Relaxed surfaces of RhPtBeZn (F-43m)

Miller indices refer to the conventional cell with roughly a = 5.9 Å. A slab's termination, or an adsorbate's site, needn't be the most stable one. Unless it was free, the lattice is the bulk crystal's, which may come from another functional.

A (110) slab (5 Be, 5 Pt, 5 Rh and 5 Zn atoms), relaxed in r2SCAN:
20
Lattice="4.1233 0 0 0 5.8312 0 0 0 22.5866" pbc="T T F"
Zn 2.062 4.386 6.951
Rh 0 0.023 7.244
Pt 0 2.905 7.261
Be 2.062 1.461 7.367
Rh 2.062 2.936 9.213
Be 0 4.395 9.174
Pt 2.062 5.797 9.221
Zn 0 1.443 9.279
Be 2.062 1.45 11.293
Pt 0 2.92 11.293
Zn 2.062 4.362 11.293
Rh 0 5.802 11.293
Zn 0 1.443 13.308
Rh 2.062 2.936 13.373
Be 0 4.395 13.413
Pt 2.062 5.797 13.366
Be 2.062 1.461 15.22
Rh 0 0.023 15.343
Pt 0 2.905 15.326
Zn 2.062 4.386 15.636

A (110) slab with OH added as an adsorbate (10 Be, 1 H, 1 O, 10 Pt, 10 Rh and 10 Zn atoms), relaxed in r2SCAN with the first 24 atoms held:
42
Lattice="4.1233 5.8312 0 -4.1233 5.8312 0 0 0 22.5866" pbc="T T F"
Zn -2.062 4.386 5.701
Zn 2.062 4.386 5.701
Rh 0 0.023 5.994
Pt 0 2.905 6.011
Rh 0 5.854 5.994
Pt 0 8.736 6.011
Be -2.062 7.293 6.117
Be 2.062 7.293 6.117
Be 0 4.395 7.924
Be 0 10.226 7.924
Zn 0 1.443 8.029
Rh -2.062 2.936 7.963
Rh 2.062 2.936 7.963
Pt -2.062 5.797 7.971
Pt 2.062 5.797 7.971
Zn 0 7.274 8.029
Pt 0 2.92 10.043
Zn -2.062 4.362 10.043
Zn 2.062 4.362 10.043
Rh 0 5.802 10.043
Be -2.062 7.281 10.043
Be 2.062 7.281 10.043
Pt 0 8.752 10.043
Rh 0 11.633 10.043
Zn -0.006 1.447 12.051
Rh 2.067 2.937 12.099
Be -0.003 4.4 12.137
Pt -2.07 5.786 12.105
Zn 0.004 7.268 12.053
Rh 2.059 8.748 12.147
Be 0.008 10.227 12.15
Pt 2.064 5.795 12.151
Pt 0.046 2.951 14.045
Be -2.069 7.316 13.972
Rh -3.997 5.889 14.088
Rh -0.136 5.862 14.082
Be 2.046 7.33 14.125
Pt -0.036 8.746 14.061
Zn -2.076 4.324 14.433
Zn 2.07 4.387 14.376
O 2.264 6.358 15.353
H 2.357 6.667 16.261

A (110) slab with O2H added as an adsorbate (10 Be, 1 H, 2 O, 10 Pt, 10 Rh and 10 Zn atoms), relaxed in r2SCAN with the first 24 atoms held:
43
Lattice="4.1233 5.8312 0 -4.1233 5.8312 0 0 0 22.5866" pbc="T T F"
Zn -2.062 4.386 5.701
Zn 2.062 4.386 5.701
Rh 0 0.023 5.994
Pt 0 2.905 6.011
Rh 0 5.854 5.994
Pt 0 8.736 6.011
Be -2.062 7.293 6.117
Be 2.062 7.293 6.117
Be 0 4.395 7.924
Be 0 10.226 7.924
Zn 0 1.443 8.029
Rh -2.062 2.936 7.963
Rh 2.062 2.936 7.963
Pt -2.062 5.797 7.971
Pt 2.062 5.797 7.971
Zn 0 7.274 8.029
Pt 0 2.92 10.043
Zn -2.062 4.362 10.043
Zn 2.062 4.362 10.043
Rh 0 5.802 10.043
Be -2.062 7.281 10.043
Be 2.062 7.281 10.043
Pt 0 8.752 10.043
Rh 0 11.633 10.043
Zn -0.012 1.446 12.05
Rh 2.065 2.93 12.099
Be -0.007 4.407 12.13
Pt -2.078 5.787 12.108
Zn 0.002 7.264 12.051
Rh 2.054 8.751 12.146
Be 0.006 10.222 12.148
Pt 2.06 5.79 12.154
Pt 0.037 2.956 14.038
Be -2.081 7.312 13.972
Rh -4.019 5.886 14.087
Rh -0.126 5.853 14.078
Be 2.029 7.35 14.113
Pt -0.041 8.743 14.057
Zn -2.084 4.331 14.433
Zn 2.061 4.373 14.397
O 2.354 6.329 15.302
H -0.834 1.599 16.565
O 2.472 6.917 16.682

A (110) slab with O2H added as an adsorbate (10 Be, 1 H, 2 O, 10 Pt, 10 Rh and 10 Zn atoms), relaxed in r2SCAN with the first 24 atoms held:
43
Lattice="4.1233 5.8312 0 -4.1233 5.8312 0 0 0 22.5866" pbc="T T F"
Zn -2.062 4.386 5.701
Zn 2.062 4.386 5.701
Rh 0 0.023 5.994
Pt 0 2.905 6.011
Rh 0 5.854 5.994
Pt 0 8.736 6.011
Be -2.062 7.293 6.117
Be 2.062 7.293 6.117
Be 0 4.395 7.924
Be 0 10.226 7.924
Zn 0 1.443 8.029
Rh -2.062 2.936 7.963
Rh 2.062 2.936 7.963
Pt -2.062 5.797 7.971
Pt 2.062 5.797 7.971
Zn 0 7.274 8.029
Pt 0 2.92 10.043
Zn -2.062 4.362 10.043
Zn 2.062 4.362 10.043
Rh 0 5.802 10.043
Be -2.062 7.281 10.043
Be 2.062 7.281 10.043
Pt 0 8.752 10.043
Rh 0 11.633 10.043
Zn -0.012 1.433 12.068
Rh -2.053 2.94 12.098
Rh 2.04 2.921 12.14
Pt -2.087 5.823 12.147
Pt 2.061 5.784 12.085
Zn -0.005 7.275 12.054
Be -0.021 4.375 12.167
Be -0.024 10.228 12.153
Be 1.974 7.284 13.954
Pt -0.15 2.88 14.08
Rh 0.024 5.835 14.072
Rh 3.914 5.837 14.129
Be -1.938 7.302 14.146
Pt 0.011 8.755 14.055
Zn -2.103 4.425 14.316
Zn 1.994 4.319 14.387
O -2.659 7.739 15.503
O -3.449 6.536 16.059
H -2.735 6.034 16.484
